Relaxed structures: Pm-3m SrTiO3(100) on P42/nmc HfO2(001)

4 cells of SrTiO3(100) on 5 of HfO2(001), with [001] along [120]; the film is strained by +2.1% and +2.1% in the plane and −1.0% along its normal. The learned potential PET-MAD placed the film on the substrate, for up to three pairs of terminations. DFT then relaxed up to 6 Å on each side of the interface, with the rest of the substrate held and the rest of the film rigid, and the same atoms of each slab alone.

The interface (35 Hf, 130 O, 20 Sr and 20 Ti atoms), relaxed in r2SCAN+rVV10:
205
Lattice="3.5642 7.1284 0 -7.1284 3.5642 0 0 0 50.4" pbc="T T F"
O -5.373 3.572 6.845
O -1.809 3.572 6.845
O 1.755 3.572 6.845
O -1.809 7.136 6.845
O 1.755 7.136 6.845
Hf -1.805 1.789 7.789
Hf -5.369 5.354 7.789
Hf -1.805 5.354 7.789
Hf 1.76 5.354 7.789
Hf -1.805 8.918 7.789
O -0.022 1.791 8.723
O -3.586 5.355 8.723
O -0.022 5.355 8.723
O -3.586 8.92 8.723
O -0.022 8.92 8.723
O -5.367 3.571 9.454
O -1.803 3.571 9.454
O 1.761 3.571 9.454
O -1.803 7.135 9.454
O 1.761 7.135 9.454
Hf -3.588 3.565 10.427
Hf -0.024 3.565 10.427
Hf -3.588 7.129 10.427
Hf -0.024 7.129 10.427
Hf 3.541 7.129 10.427
O -0.004 1.783 11.426
O -3.569 5.347 11.426
O -0.004 5.347 11.426
O -3.569 8.911 11.426
O -0.004 8.911 11.426
O -5.345 3.564 12.024
O -1.78 3.564 12.024
O -5.345 7.129 12.024
O -1.78 7.129 12.024
O 1.784 7.129 12.024
Hf -1.782 1.782 13.037
Hf -5.346 5.346 13.037
Hf -1.782 5.346 13.037
Hf 1.782 5.346 13.037
Hf -1.782 8.911 13.037
O -3.564 1.782 14.076
O 0 1.782 14.076
O -3.564 5.346 14.076
O 0 5.346 14.076
O -3.564 8.911 14.076
O -5.346 3.564 14.575
O -1.782 3.564 14.575
O 1.782 3.564 14.575
O -1.782 7.128 14.575
O 1.782 7.128 14.575
Hf 0 0 15.613
Hf -3.564 3.564 15.613
Hf 0 3.564 15.613
Hf -3.564 7.128 15.613
Hf 0 7.128 15.613
O -3.564 1.782 16.652
O 0 1.782 16.652
O -3.564 5.346 16.652
O 0 5.346 16.652
O -3.564 8.911 16.652
O -5.346 3.564 17.151
O -1.782 3.564 17.151
O 1.782 3.564 17.151
O -1.782 7.128 17.151
O 1.782 7.128 17.151
Hf -1.782 1.782 18.19
Hf -5.346 5.346 18.19
Hf -1.782 5.346 18.19
Hf 1.782 5.346 18.19
Hf -1.782 8.911 18.19
O -3.575 1.842 19.207
O 0.011 1.915 19.164
O -3.574 5.324 19.226
O 0.012 5.459 19.17
O -3.562 8.924 19.272
O -1.76 3.617 19.716
O -1.806 7.136 19.669
O 1.788 3.584 19.84
O 1.812 7.188 19.765
O -5.411 3.597 19.936
Hf -3.511 3.616 20.731
Hf -0.037 7.082 20.738
Hf -0.012 3.412 20.801
Hf -3.514 7.069 20.769
Hf -3.634 10.491 20.935
O -0.011 5.26 21.68
O -0.203 1.656 21.752
O -3.7 5.346 21.822
O -0.16 8.987 21.754
O -3.838 8.698 21.941
O -1.736 7.085 22.187
O -1.885 3.613 22.294
O 1.632 7.048 22.326
O 1.471 3.315 22.716
O -5.874 3.399 22.881
Hf -1.977 1.77 23.106
Hf 1.474 5.221 23.253
Hf -2.027 5.422 23.359
Hf -1.683 8.702 23.627
Hf -5.658 5.156 23.781
O -3.704 4.581 24.334
O -0.254 5.442 24.325
O 0.118 8.495 24.299
O -0.474 2.128 24.362
O -2.629 7.069 24.48
O 2.279 5.342 25.054
O -1.943 9.21 25.708
O -5.768 4.929 25.876
Ti 0.855 5.662 26.202
Ti -0.805 2.181 26.265
Ti -3.994 4.249 26.256
Ti -2.272 7.486 26.327
O -2.38 3.172 26.422
O 2.035 7.698 26.427
O 0.292 4.001 26.507
O -3.298 5.82 26.74
O -0.675 6.758 26.689
Sr -3.324 10.327 27.965
O -4.401 3.802 28.095
O 1.393 5.698 28.098
O -2.682 7.929 28.113
O -0.443 2.166 28.187
Sr -5.155 6.693 28.219
Sr 0.315 8.506 28.177
Sr -1.468 4.82 28.274
O -0.685 6.713 29.924
O -2.388 3.085 30.013
O -3.321 5.734 29.963
Ti 1.245 5.718 30.043
Ti -0.684 2.189 30.074
O 0.258 4.04 30.085
Ti -4.25 4.076 30.053
O -5.947 4.89 30.129
O 2.042 7.575 30.071
Ti -2.341 7.653 30.054
O -4.231 8.437 30.199
O -1.523 9.324 30.161
O -0.63 2.222 31.983
O -4.194 4.004 31.983
Sr -1.521 4.895 31.983
O 1.152 5.786 31.983
Sr -5.085 6.678 31.983
O -2.412 7.569 31.983
Sr 0.261 8.46 31.983
Sr -3.303 10.242 31.983
Ti -0.63 2.222 33.915
O -2.412 3.113 33.915
Ti -4.194 4.004 33.915
O 0.261 4.004 33.915
O -5.976 4.895 33.915
O -3.303 5.787 33.915
Ti 1.152 5.786 33.915
O -0.63 6.678 33.915
Ti -2.412 7.569 33.915
O 2.043 7.569 33.915
O -4.194 8.46 33.915
O -1.521 9.351 33.915
O -0.63 2.222 35.846
O -4.194 4.004 35.846
Sr -1.521 4.895 35.846
O 1.152 5.786 35.846
Sr -5.085 6.678 35.846
O -2.412 7.569 35.846
Sr 0.261 8.46 35.846
Sr -3.303 10.242 35.846
Ti -0.63 2.222 37.778
O -2.412 3.113 37.778
Ti -4.194 4.004 37.778
O 0.261 4.004 37.778
O -5.976 4.895 37.778
O -3.303 5.787 37.778
Ti 1.152 5.786 37.778
O -0.63 6.678 37.778
Ti -2.412 7.569 37.778
O 2.043 7.569 37.778
O -4.194 8.46 37.778
O -1.521 9.351 37.778
Sr -1.514 4.902 39.637
Sr -5.078 6.684 39.637
Sr 0.268 8.466 39.637
Sr -3.296 10.248 39.637
O -0.634 2.218 39.689
O -4.199 4 39.689
O 1.148 5.783 39.689
O -2.416 7.565 39.689
O -2.412 3.119 41.636
O 0.262 4.002 41.636
O -5.976 4.901 41.636
O -3.302 5.784 41.636
O -0.63 6.683 41.636
O 2.044 7.566 41.636
O -4.194 8.465 41.636
O -1.52 9.348 41.636
Ti -0.611 2.24 41.686
Ti -4.175 4.022 41.686
Ti 1.171 5.804 41.686
Ti -2.393 7.586 41.686
Sr -1.503 4.914 43.311
Sr -5.067 6.696 43.311
Sr 0.279 8.478 43.311
Sr -3.285 10.26 43.311
O -0.639 2.213 43.556
O -4.204 3.995 43.556
O 1.143 5.777 43.556
O -2.421 7.559 43.556

The strained slab of Pm-3m SrTiO3(100) alone (60 O, 20 Sr and 20 Ti atoms), relaxed in r2SCAN+rVV10:
100
Lattice="3.5642 7.1284 0 -7.1284 3.5642 0 0 0 30.72" pbc="T T F"
O -2.321 3.111 6.703
O 0.335 4.053 6.703
O -5.885 4.894 6.703
O -3.229 5.835 6.703
O -0.539 6.676 6.703
O 2.117 7.617 6.703
O -4.103 8.458 6.703
O -1.447 9.399 6.703
Ti -0.746 2.18 6.774
Ti -4.31 3.962 6.774
Ti 1.036 5.744 6.774
Ti -2.528 7.526 6.774
Sr -1.586 4.87 8.478
Sr -5.151 6.652 8.478
Sr 0.196 8.434 8.478
Sr -3.369 10.217 8.478
O -0.567 2.239 8.595
O -4.131 4.021 8.595
O 1.216 5.803 8.595
O -2.349 7.585 8.595
Ti -0.733 2.184 10.54
O -2.362 3.111 10.53
Ti -4.298 3.966 10.54
O 0.303 4.028 10.53
O -5.926 4.893 10.53
Ti 1.049 5.748 10.54
O -3.261 5.81 10.53
O -0.58 6.675 10.53
Ti -2.515 7.53 10.54
O 2.085 7.592 10.53
O -4.144 8.457 10.53
O -1.479 9.374 10.53
O -0.621 2.221 12.449
O -4.185 4.003 12.449
Sr -1.512 4.894 12.449
O 1.161 5.785 12.449
Sr -5.076 6.676 12.449
O -2.403 7.567 12.449
Sr 0.27 8.458 12.449
Sr -3.294 10.24 12.449
Ti -0.621 2.221 14.381
O -2.403 3.112 14.381
Ti -4.185 4.003 14.381
O 0.27 4.003 14.381
O -5.967 4.894 14.381
O -3.294 5.785 14.381
Ti 1.161 5.785 14.381
O -0.621 6.676 14.381
Ti -2.403 7.567 14.381
O 2.053 7.567 14.381
O -4.185 8.458 14.381
O -1.512 9.349 14.381
O -0.621 2.221 16.312
O -4.185 4.003 16.312
Sr -1.512 4.894 16.312
O 1.161 5.785 16.312
Sr -5.076 6.676 16.312
O -2.403 7.567 16.312
Sr 0.27 8.458 16.312
Sr -3.294 10.24 16.312
Ti -0.621 2.221 18.244
O -2.403 3.112 18.244
Ti -4.185 4.003 18.244
O 0.27 4.003 18.244
O -5.967 4.894 18.244
O -3.294 5.785 18.244
Ti 1.161 5.785 18.244
O -0.621 6.676 18.244
Ti -2.403 7.567 18.244
O 2.053 7.567 18.244
O -4.185 8.458 18.244
O -1.512 9.349 18.244
Sr -1.505 4.9 20.103
Sr -5.069 6.682 20.103
Sr 0.278 8.464 20.103
Sr -3.287 10.246 20.103
O -0.625 2.217 20.155
O -4.189 3.999 20.155
O 1.157 5.781 20.155
O -2.407 7.563 20.155
O -2.402 3.117 22.102
O 0.271 4 22.102
O -5.967 4.899 22.102
O -3.293 5.782 22.102
O -0.62 6.681 22.102
O 2.053 7.564 22.102
O -4.185 8.463 22.102
O -1.511 9.346 22.102
Ti -0.602 2.238 22.152
Ti -4.166 4.02 22.152
Ti 1.18 5.802 22.152
Ti -2.384 7.584 22.152
Sr -1.494 4.912 23.777
Sr -5.058 6.695 23.777
Sr 0.288 8.477 23.777
Sr -3.276 10.259 23.777
O -0.63 2.211 24.022
O -4.194 3.993 24.022
O 1.152 5.775 24.022
O -2.412 7.557 24.022

The interface (35 Hf, 130 O, 20 Sr and 20 Ti atoms), relaxed in r2SCAN+rVV10:
205
Lattice="3.5642 7.1284 0 -7.1284 3.5642 0 0 0 50.4" pbc="T T F"
O -5.373 3.572 6.628
O -1.809 3.572 6.628
O 1.755 3.572 6.628
O -1.809 7.136 6.628
O 1.755 7.136 6.628
Hf -1.805 1.789 7.572
Hf -5.369 5.354 7.572
Hf -1.805 5.354 7.572
Hf 1.76 5.354 7.572
Hf -1.805 8.918 7.572
O -0.022 1.791 8.506
O -3.586 5.355 8.506
O -0.022 5.355 8.506
O -3.586 8.92 8.506
O -0.022 8.92 8.506
O -5.367 3.571 9.238
O -1.803 3.571 9.238
O 1.761 3.571 9.238
O -1.803 7.135 9.238
O 1.761 7.135 9.238
Hf -3.588 3.565 10.211
Hf -0.024 3.565 10.211
Hf -3.588 7.129 10.211
Hf -0.024 7.129 10.211
Hf 3.541 7.129 10.211
O -0.004 1.783 11.209
O -3.569 5.347 11.209
O -0.004 5.347 11.209
O -3.569 8.911 11.209
O -0.004 8.911 11.209
O -5.345 3.564 11.807
O -1.78 3.564 11.807
O -5.345 7.129 11.807
O -1.78 7.129 11.807
O 1.784 7.129 11.807
Hf -1.782 1.782 12.82
Hf -5.346 5.346 12.82
Hf -1.782 5.346 12.82
Hf 1.782 5.346 12.82
Hf -1.782 8.911 12.82
O -3.564 1.782 13.859
O 0 1.782 13.859
O -3.564 5.346 13.859
O 0 5.346 13.859
O -3.564 8.911 13.859
O -5.346 3.564 14.358
O -1.782 3.564 14.358
O 1.782 3.564 14.358
O -1.782 7.128 14.358
O 1.782 7.128 14.358
Hf 0 0 15.397
Hf -3.564 3.564 15.397
Hf 0 3.564 15.397
Hf -3.564 7.128 15.397
Hf 0 7.128 15.397
O -3.564 1.782 16.435
O 0 1.782 16.435
O -3.564 5.346 16.435
O 0 5.346 16.435
O -3.564 8.911 16.435
O -5.346 3.564 16.934
O -1.782 3.564 16.934
O 1.782 3.564 16.934
O -1.782 7.128 16.934
O 1.782 7.128 16.934
Hf -1.782 1.782 17.973
Hf -5.346 5.346 17.973
Hf -1.782 5.346 17.973
Hf 1.782 5.346 17.973
Hf -1.782 8.911 17.973
O -3.562 1.8 18.994
O -0.001 1.803 18.983
O -3.556 5.366 18.99
O -0.009 5.371 18.985
O -3.564 8.989 18.959
O 1.788 3.596 19.528
O 1.764 7.151 19.539
O -5.355 3.577 19.559
O -1.804 7.128 19.647
O -1.8 3.611 19.656
Hf -0.012 0.013 20.559
Hf -3.597 3.569 20.597
Hf 0.044 3.607 20.558
Hf -3.603 6.992 20.619
Hf 0.032 7.1 20.552
O -0.219 1.852 21.522
O -4.052 5.268 21.482
O 0.019 5.364 21.541
O -3.696 8.844 21.496
O -0.219 8.893 21.573
O -5.733 3.527 22.25
O 1.616 3.543 22.227
O 1.675 7.19 22.23
O -2.136 6.899 22.472
O -2.131 3.696 22.598
Hf -5.705 5.323 23.134
Hf 1.726 5.343 23.075
Hf -2.019 8.819 23.061
Hf -2.142 1.822 23.233
Hf -1.947 5.387 23.845
O -0.373 8.662 24.148
O -0.368 1.915 24.181
O -4.061 5.138 24.171
O 0.182 5.343 24.248
O -3.674 8.885 24.188
O -1.951 5.732 25.761
O -2.872 2.182 26.495
O -6.69 3.834 26.5
Sr 1.224 6.431 26.546
O -5.014 7.325 26.493
Sr -2.514 8.238 26.542
Sr -0.45 2.807 26.588
Sr -4.141 4.693 26.615
O -0.543 7.357 28.112
O 0.288 4.757 28.213
Ti -3.246 1.989 28.251
Ti -6.827 3.772 28.308
Ti -5.024 7.333 28.312
O -1.393 1.1 28.444
O -4.951 2.869 28.356
O -2.294 3.914 28.401
O -3.185 6.511 28.379
O -4.116 9.16 28.36
O -5.881 5.609 28.457
Ti -1.465 5.579 28.476
O -3.192 2.005 30.3
Sr -0.535 2.842 30.336
O -6.716 3.774 30.335
Sr -4.172 4.645 30.328
O -1.343 5.678 30.274
Sr 1.301 6.495 30.347
O -5.028 7.434 30.317
Sr -2.341 8.322 30.337
O -1.416 1.14 32.228
Ti -3.198 2.031 32.228
O -4.98 2.922 32.228
Ti -6.762 3.813 32.228
O -2.307 3.813 32.228
O 0.366 4.704 32.228
O -5.871 5.595 32.228
Ti -1.416 5.595 32.228
O -3.198 6.487 32.228
Ti -4.98 7.378 32.228
O -0.525 7.378 32.228
O -4.089 9.16 32.228
O -3.198 2.031 34.16
Sr -0.525 2.922 34.16
O -6.762 3.813 34.16
Sr -4.089 4.704 34.16
O -1.416 5.595 34.16
Sr 1.257 6.487 34.16
O -4.98 7.378 34.16
Sr -2.307 8.269 34.16
O -1.416 1.14 36.091
Ti -3.198 2.031 36.091
O -4.98 2.922 36.091
Ti -6.762 3.813 36.091
O -2.307 3.813 36.091
O 0.366 4.704 36.091
O -5.871 5.595 36.091
Ti -1.416 5.595 36.091
O -3.198 6.487 36.091
Ti -4.98 7.378 36.091
O -0.525 7.378 36.091
O -4.089 9.16 36.091
O -3.198 2.031 38.023
Sr -0.525 2.922 38.023
O -6.762 3.813 38.023
Sr -4.089 4.704 38.023
O -1.416 5.595 38.023
Sr 1.257 6.487 38.023
O -4.98 7.378 38.023
Sr -2.307 8.269 38.023
O -1.37 1.141 39.942
Ti -3.316 1.993 39.927
O -4.934 2.923 39.942
Ti -6.88 3.775 39.927
O -2.268 3.84 39.942
O 0.413 4.705 39.942
O -5.832 5.622 39.942
Ti -1.534 5.557 39.927
O -3.152 6.487 39.942
Ti -5.098 7.339 39.927
O -0.486 7.404 39.942
O -4.05 9.186 39.942
O -3.146 2.049 41.872
O -6.71 3.831 41.872
O -1.364 5.613 41.872
O -4.928 7.395 41.872
Sr -0.606 2.89 41.985
Sr -4.17 4.672 41.985
Sr 1.176 6.454 41.985
Sr -2.388 8.236 41.985
Ti -3.324 1.986 43.693
Ti -6.888 3.769 43.693
Ti -1.542 5.551 43.693
Ti -5.106 7.333 43.693
O -1.335 1.138 43.773
O -4.899 2.92 43.773
O -2.24 3.861 43.774
O 0.447 4.702 43.773
O -5.804 5.644 43.774
O -3.117 6.484 43.773
O -0.458 7.426 43.774
O -4.022 9.208 43.774

The strained slab of Pm-3m SrTiO3(100) alone (60 O, 20 Sr and 20 Ti atoms), relaxed in r2SCAN+rVV10:
100
Lattice="3.5642 7.1284 0 -7.1284 3.5642 0 0 0 30.72" pbc="T T F"
O -3.174 2.026 6.694
O -6.747 3.842 6.694
O -1.401 5.624 6.695
O -4.955 7.372 6.694
Sr -0.612 2.889 6.937
Sr -4.183 4.689 6.937
Sr 1.164 6.472 6.937
Sr -2.394 8.236 6.937
O -1.433 1.127 8.626
Ti -3.285 2.01 8.57
O -5 2.907 8.612
Ti -6.848 3.791 8.57
O -2.336 3.823 8.611
O 0.346 4.689 8.612
O -5.897 5.605 8.628
Ti -1.501 5.572 8.57
O -3.216 6.474 8.627
Ti -5.065 7.356 8.57
O -0.55 7.387 8.627
O -4.118 9.17 8.611
O -3.203 2.04 10.556
Sr -0.569 2.913 10.615
O -6.764 3.812 10.556
Sr -4.133 4.695 10.615
O -1.418 5.594 10.556
Sr 1.213 6.477 10.615
O -4.985 7.387 10.556
Sr -2.352 8.259 10.615
O -1.435 1.139 12.473
Ti -3.217 2.03 12.473
O -4.999 2.921 12.473
Ti -6.782 3.812 12.473
O -2.326 3.812 12.473
O 0.347 4.703 12.473
O -5.89 5.594 12.473
Ti -1.435 5.594 12.473
O -3.217 6.485 12.473
Ti -4.999 7.376 12.473
O -0.544 7.376 12.473
O -4.108 9.158 12.473
O -3.217 2.03 14.405
Sr -0.544 2.921 14.405
O -6.782 3.812 14.405
Sr -4.108 4.703 14.405
O -1.435 5.594 14.405
Sr 1.238 6.485 14.405
O -4.999 7.376 14.405
Sr -2.326 8.267 14.405
O -1.435 1.139 16.337
Ti -3.217 2.03 16.337
O -4.999 2.921 16.337
Ti -6.782 3.812 16.337
O -2.326 3.812 16.337
O 0.347 4.703 16.337
O -5.89 5.594 16.337
Ti -1.435 5.594 16.337
O -3.217 6.485 16.337
Ti -4.999 7.376 16.337
O -0.544 7.376 16.337
O -4.108 9.158 16.337
O -3.217 2.03 18.268
Sr -0.544 2.921 18.268
O -6.782 3.812 18.268
Sr -4.108 4.703 18.268
O -1.435 5.594 18.268
Sr 1.238 6.485 18.268
O -4.999 7.376 18.268
Sr -2.326 8.267 18.268
O -1.389 1.14 20.187
Ti -3.335 1.991 20.173
O -4.953 2.922 20.187
Ti -6.899 3.773 20.173
O -2.287 3.838 20.188
O 0.393 4.704 20.187
O -5.851 5.62 20.188
Ti -1.553 5.556 20.173
O -3.171 6.486 20.187
Ti -5.117 7.338 20.173
O -0.505 7.403 20.188
O -4.069 9.185 20.188
O -3.165 2.047 22.118
O -6.729 3.829 22.118
O -1.383 5.611 22.118
O -4.947 7.394 22.118
Sr -0.626 2.889 22.23
Sr -4.19 4.671 22.23
Sr 1.157 6.453 22.23
Sr -2.408 8.235 22.23
Ti -3.343 1.985 23.939
Ti -6.908 3.767 23.939
Ti -1.561 5.549 23.939
Ti -5.126 7.332 23.939
O -1.354 1.137 24.018
O -4.919 2.919 24.018
O -2.259 3.86 24.02
O 0.428 4.701 24.018
O -5.823 5.642 24.02
O -3.137 6.483 24.018
O -0.477 7.425 24.02
O -4.041 9.207 24.02
